Relaxed crystal structures

EuAg2NiC16N12 (Pm), relaxed in r2SCAN+rVV10:
{"group": "Pm", "cell": {"a": 6.127, "b": 8.1, "c": 9.281, "beta": 87.76}, "sites": [["Eu", "1a", 1.0017, 0, 0.1564], ["Ag", "1a", 0.5076, 0, 0.3613], ["Ni", "1b", 0.0654, 0.5, 0.8673], ["Ag", "1b", 0.4341, 0.5, 0.7183], ["C", "1a", 0.834, 0, 0.6216], ["C", "1a", 0.0247, 0, 0.5361], ["N", "1a", 0.1787, 0, 0.4582], ["C", "2c", 0.734, 0.1502, 0.6602], ["N", "2c", 0.6498, 0.2745, 0.6899], ["C", "1a", 0.298, 0, 0.8984], ["C", "1a", 0.51, 0, 0.9493], ["N", "1a", 0.6814, 0, 0.0003], ["C", "2c", 0.196, 0.1518, 0.8739], ["N", "2c", 0.1539, 0.2918, 0.8557], ["C", "1b", 0.8927, 0.5, 0.3767], ["C", "1b", 0.0947, 0.5, 0.4444], ["N", "1b", 0.2664, 0.5, 0.4932], ["C", "2c", 0.8088, 0.3472, 0.339], ["N", "2c", 0.7621, 0.2113, 0.3104], ["C", "1b", 0.4496, 0.5, 0.1269], ["C", "1b", 0.6373, 0.5, 0.036], ["N", "1b", 0.7974, 0.5, 0.9638], ["C", "2c", 0.3498, 0.3514, 0.1644], ["N", "2c", 0.2729, 0.2235, 0.1934]]}

GdAg2RhC16N12 (Pm), relaxed in r2SCAN+rVV10:
{"group": "Pm", "cell": {"a": 5.112, "b": 8.626, "c": 11.213, "beta": 95.32}, "sites": [["Gd", "1a", 1.1064, 0, 0.2249], ["Rh", "1a", 0.6483, 0, 0.3158], ["Ag", "1b", 0.0951, 0.5, 0.809], ["Ag", "1b", 0.5756, 0.5, 0.6731], ["C", "1a", 0.8927, 0, 0.6131], ["C", "1a", 0.0677, 0, 0.5247], ["N", "1a", 0.2128, 0, 0.4503], ["C", "2c", 0.7882, 0.1422, 0.6446], ["N", "2c", 0.712, 0.2643, 0.6672], ["C", "1a", 0.4593, 0, 0.8866], ["C", "1a", 0.6997, 0, 0.9561], ["N", "1a", 0.8986, 0, 0.0155], ["C", "2c", 0.3386, 0.142, 0.857], ["N", "2c", 0.2495, 0.2633, 0.8342], ["C", "1b", 0.8232, 0.5, 0.3925], ["C", "1b", 0.0132, 0.5, 0.4904], ["N", "1b", 0.1684, 0.5, 0.5734], ["C", "2c", 0.7349, 0.355, 0.3495], ["N", "2c", 0.6857, 0.225, 0.327], ["C", "1b", 0.3959, 0.5, 0.0791], ["C", "1b", 0.5997, 0.5, 0.0041], ["N", "1b", 0.7648, 0.5, 0.9398], ["C", "2c", 0.2836, 0.3633, 0.1151], ["N", "2c", 0.1852, 0.2525, 0.1486]]}
